Relaxed crystal structures

Rh2S3 (Pbcn), relaxed in r2SCAN:
{"group": "Pbcn", "cell": {"a": 8.514, "b": 6.005, "c": 6.163}, "sites": [["Rh", "8d", 0.1064, 0.2513, 0.0327], ["S", "8d", 0.1515, 0.3908, 0.3935], ["S", "4c", 0, 0.952, 0.25]]}

BaRh2Ge4S6 (Pbca), relaxed in r2SCAN:
{"group": "Pbca", "cell": {"a": 5.93, "b": 29.333, "c": 5.989}, "sites": [["Ba", "4a", 0, 0, 0], ["Rh", "8c", 0.0126, 0.2005, 0.4953], ["Ge", "8c", 0.0815, 0.6234, 0.9187], ["Ge", "8c", 0.1101, 0.6841, 0.3799], ["S", "8c", 0.0041, 0.5516, 0.0044], ["S", "8c", 0.0119, 0.1135, 0.9625], ["S", "8c", 0.1258, 0.2233, 0.8813]]}

RhSnS (Pbca), relaxed in r2SCAN:
{"group": "Pbca", "cell": {"a": 6.202, "b": 6.187, "c": 11.61}, "sites": [["Rh", "8c", 0.012, 0.1146, 0.102], ["Sn", "8c", 0.6259, 1.0009, 0.1803], ["S", "8c", 0.1336, 0.7593, 0.0701]]}

InRh2S4 (Fd-3m), relaxed in r2SCAN:
{"group": "Fd-3m", "origin": 2, "cell": {"a": 10.317}, "sites": [["In", "8a", 0.125, 0.125, 0.125], ["Rh", "16d", 0.5, 0.5, 0.5], ["S", "32e", 0.269, 0.269, 0.269]]}

LaRhS3 (Pnma), relaxed in r2SCAN:
{"group": "Pnma", "cell": {"a": 7.827, "b": 3.829, "c": 13.073}, "sites": [["La", "4c", 0.0987, 0.25, 0.1708], ["Rh", "4c", 0.3307, 0.25, 0.9498], ["S", "4c", -0.002, 0.25, 0.4006], ["S", "4c", 0.1849, 0.25, 0.7879], ["S", "4c", 0.3395, 0.25, 0.5013]]}
